Relaxed structures: R-3 CaMgC2O6(10-14) on F-43m AgI(111)A

2 cells of CaMgC2O6(10-14) on 4 of AgI(111)A, with [12-3-1] along [10-1]; the film is strained by +4.4% and −4.0% in the plane and +0.3% along its normal. The learned potential PET-MAD placed the film on the substrate, for up to three pairs of terminations. DFT then relaxed up to 6 Å on each side of the interface, with the rest of the substrate held and the rest of the film rigid, and the same atoms of each slab alone.

The interface (24 Ag, 28 C, 14 Ca, 24 I, 14 Mg and 84 O atoms), relaxed in r2SCAN+rVV10:
188
Lattice="9.2098 0 0 4.6049 7.9759 0 0 0 53.76" pbc="T T F"
I 11.383 3.892 6.911
I 6.787 3.89 7.204
I 9.047 7.866 7.207
I 13.709 7.862 7.17
Ag 4.365 5.138 8.037
Ag 6.771 1.188 8.093
Ag 2.144 1.376 8.067
Ag 9.189 5.138 8.06
Ag 6.775 6.548 8.729
I 2.302 1.329 10.931
I 6.907 1.329 10.931
I 4.605 5.317 10.931
I 9.21 5.317 10.931
Ag 4.605 2.659 11.871
Ag 9.21 2.659 11.871
Ag 6.907 6.647 11.871
Ag 11.512 6.647 11.871
I 4.605 2.659 14.691
I 9.21 2.659 14.691
I 6.907 6.647 14.691
I 11.512 6.647 14.691
Ag 0 0 15.63
Ag 4.605 0 15.63
Ag 2.302 3.988 15.63
Ag 6.907 3.988 15.63
I 0 0 18.45
I 4.605 0 18.45
I 2.302 3.988 18.45
I 6.907 3.988 18.45
Ag 2.302 1.329 19.39
Ag 6.907 1.329 19.39
Ag 4.605 5.317 19.39
Ag 9.21 5.317 19.39
I 2.314 1.499 22.191
I 6.907 1.556 22.226
I 9.3 5.377 22.206
I 4.697 5.625 22.197
Ag 4.564 3.011 23.106
Ag 11.528 6.911 23.185
Ag 7.153 6.926 23.291
Ag 9.202 2.87 23.461
I 9.454 1.018 25.694
I 4.441 2.168 25.829
Ag 7.315 2.758 25.772
I 6.797 5.496 25.753
Ag 8.829 7.389 25.788
Ag 10.698 3.453 25.88
I 11.378 6.092 25.886
O 7.138 2.561 28.348
O 11.041 3.448 28.322
O 8.812 7.485 28.34
O 4.909 6.509 28.519
O 6.962 0.42 28.875
O 2.566 0.899 28.912
C 6.479 1.617 28.902
O 4.617 4.364 28.878
O 9.443 4.889 28.915
Ca 9.346 0.777 28.978
C 10.032 3.752 29.047
Ca 6.974 4.814 28.979
C 4.179 5.578 28.958
Mg 3.557 2.671 29.075
Mg 10.492 6.663 29.086
C 7.791 7.754 29.054
O 5.379 1.831 29.547
O 12.261 5.796 29.56
O 9.571 2.897 29.895
O 7.346 6.897 29.908
O 3.12 3.002 31.05
O 10.047 6.991 31.066
O 0.284 0.023 31.196
O 7.175 3.996 31.177
O 5.555 5.393 31.741
Ca 5.477 1.233 31.837
O 7.857 1.4 31.77
C 2.564 2.109 31.8
Mg 8.945 3.176 31.817
Ca 3.165 5.217 31.844
C 9.477 6.094 31.799
Mg 6.657 7.168 31.817
C 8.458 0.273 31.909
O 3.12 0.96 31.899
C 6.144 4.261 31.892
O 10.02 4.938 31.887
O 1.509 2.365 32.478
O 8.424 6.352 32.478
O 5.67 3.394 32.712
O 12.594 7.37 32.721
O 8.452 3.469 33.801
O 6.149 7.457 33.801
O 5.566 0.35 34.028
O 3.264 4.338 34.028
C 7.903 2.646 34.623
C 5.6 6.634 34.623
O 8.377 1.471 34.728
Ca 1.64 1.675 34.7
O 4.11 1.881 34.669
Mg 5.097 3.668 34.702
O 6.075 5.459 34.728
Ca 8.547 5.663 34.7
O 11.018 5.869 34.669
Mg 12.004 7.656 34.702
C 4.596 0.707 34.789
C 11.504 4.695 34.789
O 6.931 3.001 35.372
O 4.629 6.989 35.372
O 10.957 3.862 35.606
O 8.655 7.85 35.606
O 4.576 3.89 36.67
O 11.484 7.878 36.67
O 1.691 0.771 36.897
O 8.598 4.76 36.897
O 9.445 2.302 37.538
C 4.028 3.067 37.492
O 7.143 6.29 37.538
C 10.935 7.055 37.492
Mg 3.524 0.101 37.572
O 4.502 1.892 37.597
Ca 6.974 2.097 37.57
Mg 10.431 4.089 37.572
O 11.409 5.88 37.597
Ca 4.672 6.085 37.57
C 0.721 1.128 37.658
C 7.628 5.116 37.658
O 3.056 3.422 38.241
O 9.963 7.41 38.241
O 0.174 0.295 38.475
O 7.082 4.283 38.475
O 3.004 0.324 39.54
O 9.911 4.312 39.54
O 7.026 1.193 39.766
O 4.723 5.181 39.766
Mg 8.859 0.522 40.441
Ca 3.099 2.518 40.439
O 5.57 2.724 40.407
C 9.362 3.489 40.361
Mg 6.556 4.51 40.441
Ca 10.007 6.506 40.439
O 12.477 6.711 40.407
C 7.06 7.476 40.361
C 6.056 1.55 40.527
O 9.836 2.313 40.467
C 3.753 5.538 40.527
O 7.534 6.301 40.467
O 8.391 3.844 41.111
O 6.088 7.832 41.111
O 5.509 0.716 41.344
O 3.207 4.704 41.344
O 8.278 0.804 42.419
O 5.976 4.792 42.419
O 3.244 1.849 42.675
O 10.151 5.837 42.675
C 5.503 3.924 43.236
C 12.41 7.912 43.236
Mg 5.003 1.019 43.337
C 2.183 2.096 43.34
Ca 8.48 2.956 43.319
O 10.839 3.245 43.259
Mg 11.91 5.007 43.337
C 9.09 6.084 43.34
Ca 6.177 6.944 43.319
O 8.536 7.232 43.259
O 6.092 2.795 43.382
O 12.999 6.783 43.382
O 6.779 0.201 43.956
O 4.476 4.189 43.956
O 1.617 1.188 44.061
O 8.524 5.176 44.061
O 4.399 1.278 45.281
O 11.306 5.266 45.281
O 8.587 2.346 45.611
O 6.285 6.334 45.611
Mg 1.199 1.487 46.026
Mg 8.107 5.475 46.026
C 3.896 0.409 46.106
Ca 4.622 3.423 46.15
C 10.803 4.397 46.106
Ca 11.529 7.411 46.15
O 2.201 3.262 46.237
O 9.108 7.25 46.237
C 7.488 2.573 46.266
O 7.013 3.777 46.274
C 5.186 6.561 46.266
O 4.71 7.765 46.274
O 2.868 0.676 46.787
O 6.834 1.651 46.833
O 9.775 4.664 46.787
O 4.532 5.638 46.833

The strained slab of R-3 CaMgC2O6(10-14) alone (28 C, 14 Ca, 14 Mg and 84 O atoms), relaxed in r2SCAN+rVV10:
140
Lattice="9.2098 0 0 4.6049 7.9759 0 0 0 32" pbc="T T F"
O 7.174 2.563 6.756
O 11.121 3.549 6.778
O 4.872 6.55 6.757
O 8.82 7.536 6.778
O 6.969 0.433 7.304
O 2.568 0.951 7.339
C 6.504 1.644 7.317
O 4.668 4.42 7.304
O 9.477 4.939 7.338
C 4.202 5.631 7.316
Ca 9.351 0.802 7.416
Ca 7.049 4.79 7.417
Mg 3.575 2.723 7.544
C 10.092 3.805 7.462
Mg 10.483 6.71 7.543
C 7.791 7.795 7.462
O 5.401 1.877 7.962
O 12.309 5.864 7.962
O 9.603 2.933 8.293
O 7.301 6.922 8.292
O 3.166 3.034 9.513
O 10.074 7.02 9.513
O 0.299 0.032 9.604
O 7.206 4.019 9.605
O 7.891 1.427 10.184
C 2.598 2.127 10.235
Mg 8.984 3.201 10.229
O 5.589 5.414 10.183
C 9.504 6.115 10.236
Mg 6.681 7.189 10.229
C 8.481 0.297 10.327
O 3.148 0.975 10.318
Ca 5.505 1.268 10.253
C 6.178 4.284 10.327
O 10.056 4.964 10.316
Ca 3.203 5.257 10.254
O 1.533 2.373 10.898
O 8.439 6.361 10.898
O 5.711 3.414 11.148
O 12.618 7.404 11.147
O 8.482 3.5 12.225
O 6.18 7.488 12.225
O 5.597 0.381 12.452
O 3.294 4.369 12.452
C 7.933 2.676 13.047
C 5.631 6.664 13.047
Ca 1.67 1.706 13.124
O 4.141 1.911 13.093
Mg 5.127 3.698 13.126
Ca 8.578 5.694 13.124
O 11.048 5.899 13.093
Mg 12.035 7.686 13.126
C 4.627 0.738 13.213
O 8.407 1.501 13.152
C 11.534 4.726 13.213
O 6.105 5.489 13.152
O 6.962 3.031 13.796
O 4.659 7.019 13.796
O 10.987 3.892 14.03
O 8.685 7.88 14.03
O 4.607 3.921 15.095
O 11.514 7.909 15.095
O 1.721 0.802 15.321
O 8.629 4.79 15.321
C 4.058 3.098 15.916
C 10.965 7.086 15.916
Mg 3.555 0.132 15.996
O 4.532 1.923 16.021
Ca 7.005 2.127 15.994
O 9.475 2.333 15.962
Mg 10.462 4.119 15.996
O 11.44 5.911 16.021
Ca 4.702 6.115 15.994
O 7.173 6.321 15.962
C 0.751 1.159 16.082
C 7.659 5.147 16.082
O 3.087 3.453 16.665
O 9.994 7.441 16.665
O 0.205 0.325 16.899
O 7.112 4.314 16.899
O 3.034 0.354 17.964
O 9.941 4.342 17.964
O 7.056 1.223 18.19
O 4.753 5.211 18.19
O 5.6 2.754 18.831
C 9.393 3.519 18.785
O 12.507 6.742 18.831
C 7.09 7.507 18.785
Mg 8.889 0.553 18.865
O 9.867 2.344 18.891
Ca 3.13 2.548 18.863
Mg 6.587 4.541 18.865
O 7.564 6.332 18.891
Ca 10.037 6.536 18.863
C 6.086 1.58 18.951
C 3.784 5.568 18.951
O 8.421 3.874 19.535
O 6.119 7.862 19.535
O 5.54 0.747 19.769
O 3.237 4.735 19.769
O 8.309 0.835 20.844
O 6.006 4.823 20.844
O 3.274 1.879 21.099
O 10.181 5.867 21.099
Ca 8.51 2.986 21.743
O 10.869 3.275 21.683
C 5.534 3.955 21.66
Ca 6.207 6.974 21.743
O 8.567 7.263 21.683
C 12.441 7.943 21.66
Mg 5.034 1.05 21.761
C 2.213 2.126 21.764
O 6.122 2.826 21.806
Mg 11.941 5.037 21.761
C 9.12 6.114 21.764
O 13.03 6.814 21.806
O 6.809 0.232 22.38
O 4.507 4.22 22.38
O 1.648 1.219 22.485
O 8.555 5.207 22.485
O 4.429 1.309 23.705
O 11.337 5.297 23.705
O 8.617 2.377 24.035
O 6.315 6.365 24.035
Mg 1.23 1.517 24.45
Mg 8.137 5.505 24.45
C 3.926 0.44 24.53
C 10.833 4.428 24.53
Ca 4.652 3.453 24.574
Ca 11.56 7.441 24.574
C 7.519 2.603 24.69
O 2.231 3.293 24.661
O 7.043 3.808 24.698
C 5.216 6.591 24.69
O 9.138 7.281 24.661
O 4.74 7.796 24.698
O 2.899 0.706 25.211
O 9.806 4.694 25.211
O 6.865 1.681 25.257
O 4.562 5.669 25.257

The interface (24 Ag, 28 C, 14 Ca, 24 I, 14 Mg and 84 O atoms), relaxed in r2SCAN+rVV10:
188
Lattice="9.2098 0 0 4.6049 7.9759 0 0 0 56" pbc="T T F"
I 7.023 4.058 6.68
I 11.397 4.057 6.669
I 9.209 7.851 6.672
Ag 3.115 1.804 7.95
Ag 4.603 4.389 7.942
Ag 6.092 1.802 7.956
Ag 9.213 5.324 7.964
I 2.295 1.325 10.612
I 6.914 1.326 10.613
I 4.605 5.326 10.61
I 9.209 5.318 10.736
Ag 4.605 2.659 11.595
Ag 9.21 2.659 11.595
Ag 6.907 6.647 11.595
Ag 11.512 6.647 11.595
I 4.605 2.659 14.415
I 9.21 2.659 14.415
I 6.907 6.647 14.415
I 11.512 6.647 14.415
Ag 0 0 15.355
Ag 4.605 0 15.355
Ag 2.302 3.988 15.355
Ag 6.907 3.988 15.355
I 0 0 18.175
I 4.605 0 18.175
I 2.302 3.988 18.175
I 6.907 3.988 18.175
Ag 2.302 1.329 19.115
Ag 6.907 1.329 19.115
Ag 4.605 5.317 19.115
Ag 9.21 5.317 19.115
I 2.302 1.329 21.934
I 6.907 1.329 21.934
I 4.605 5.317 21.934
I 9.21 5.317 21.934
Ag 6.904 6.753 22.944
Ag 4.475 2.775 23.076
Ag 9.323 2.767 23.065
Ag 11.507 6.647 23.074
Ag 6.903 2.868 24.603
Ag 2.315 3.598 25.191
I 6.906 5.549 25.419
I 4.509 1.931 25.754
I 9.309 1.955 25.757
I 11.517 6.305 25.919
Ag 4.887 7.116 26.841
Ag 8.926 7.079 26.864
I 2.296 0.028 28.513
O 8.915 0.878 30.765
O 6.828 4.76 30.828
O 10.694 5.793 30.81
O 3.869 1.889 30.922
O 4.243 6.706 31.314
O 2.159 3.215 31.399
C 6.123 3.891 31.43
O 9.078 7.201 31.431
C 12.941 7.899 31.355
C 2.79 2.093 31.538
O 6.561 2.675 31.487
Ca 8.942 3.07 31.488
C 9.688 6.065 31.532
Ca 6.64 6.983 31.52
Mg 3.168 4.994 31.61
Mg 5.47 0.984 31.676
O 7.257 0.087 32.064
O 5.028 4.206 32.053
O 2.254 1.195 32.316
O 9.218 5.197 32.376
O 5.051 1.289 33.63
O 11.97 5.28 33.579
O 9.101 2.272 33.67
O 6.816 6.253 33.71
O 5.185 7.651 34.242
C 4.484 0.373 34.337
Mg 1.666 1.454 34.289
Ca 5.113 3.516 34.331
O 7.499 3.674 34.271
C 11.408 4.364 34.297
Mg 8.593 5.441 34.318
Ca 12.009 7.497 34.344
C 8.081 2.538 34.404
O 2.75 3.213 34.363
C 5.776 6.524 34.41
O 9.652 7.204 34.429
O 3.407 0.622 34.976
O 10.352 4.61 34.971
O 7.611 1.669 35.222
O 5.295 5.66 35.226
O 1.166 1.751 36.301
O 8.073 5.739 36.301
O 5.187 2.62 36.527
O 12.095 6.608 36.527
C 0.617 0.928 37.123
C 7.524 4.916 37.123
O 6.034 0.163 37.168
Mg 7.02 1.95 37.202
O 7.998 3.741 37.228
Ca 10.471 3.946 37.2
O 3.732 4.151 37.168
Mg 4.718 5.938 37.202
O 5.696 7.729 37.228
Ca 8.168 7.933 37.2
C 4.217 2.977 37.288
C 11.125 6.965 37.288
O 8.855 1.283 37.872
O 6.552 5.271 37.872
O 3.671 2.144 38.106
O 10.578 6.132 38.106
O 6.5 2.173 39.17
O 4.198 6.161 39.17
O 10.522 3.042 39.397
O 8.22 7.03 39.397
O 2.159 0.584 40.038
C 5.951 1.349 39.992
O 9.066 4.572 40.038
C 3.649 5.337 39.992
O 6.426 0.174 40.097
Ca 8.898 0.379 40.069
Mg 3.145 2.371 40.071
O 4.123 4.162 40.097
Ca 6.596 4.367 40.069
Mg 10.053 6.359 40.071
C 9.552 3.398 40.158
C 7.25 7.386 40.158
O 4.98 1.704 40.741
O 11.887 5.692 40.741
O 9.005 2.565 40.975
O 6.703 6.553 40.975
O 2.625 2.594 42.04
O 9.532 6.582 42.04
O 6.647 3.463 42.266
O 4.344 7.451 42.266
Ca 5.023 0.8 42.939
O 7.493 1.006 42.907
C 2.076 1.771 42.861
Mg 8.48 2.792 42.941
Ca 11.93 4.788 42.939
O 5.191 4.994 42.907
C 8.983 5.759 42.861
Mg 6.177 6.78 42.941
O 2.55 0.596 42.967
C 5.677 3.82 43.027
O 9.458 4.584 42.967
C 12.584 7.808 43.027
O 10.314 2.126 43.61
O 8.012 6.114 43.61
O 5.13 2.986 43.844
O 12.038 6.974 43.844
O 7.899 3.075 44.919
O 5.597 7.062 44.919
O 5.167 0.131 45.174
O 2.865 4.119 45.174
C 7.427 2.206 45.736
C 5.124 6.194 45.736
C 4.106 0.378 45.84
Ca 1.193 1.238 45.819
O 3.553 1.527 45.758
Mg 4.624 3.289 45.837
C 11.014 4.366 45.84
Ca 8.101 5.226 45.819
O 10.46 5.515 45.758
Mg 11.532 7.277 45.837
O 8.016 1.077 45.882
O 5.713 5.065 45.882
O 6.4 2.471 46.456
O 4.097 6.459 46.456
O 10.448 3.458 46.561
O 8.146 7.446 46.561
O 4.02 3.548 47.781
O 10.927 7.536 47.781
O 1.301 0.628 48.11
O 8.208 4.616 48.11
Mg 10.03 3.757 48.526
Mg 7.728 7.745 48.526
Ca 6.546 1.705 48.649
C 3.517 2.679 48.606
Ca 4.243 5.693 48.649
C 10.424 6.667 48.606
O 4.124 1.544 48.737
O 11.032 5.532 48.737
C 9.412 0.855 48.765
O 8.936 2.059 48.774
C 7.109 4.843 48.765
O 6.634 6.047 48.774
O 2.489 2.946 49.287
O 6.455 3.921 49.333
O 9.397 6.934 49.287
O 13.363 7.909 49.333
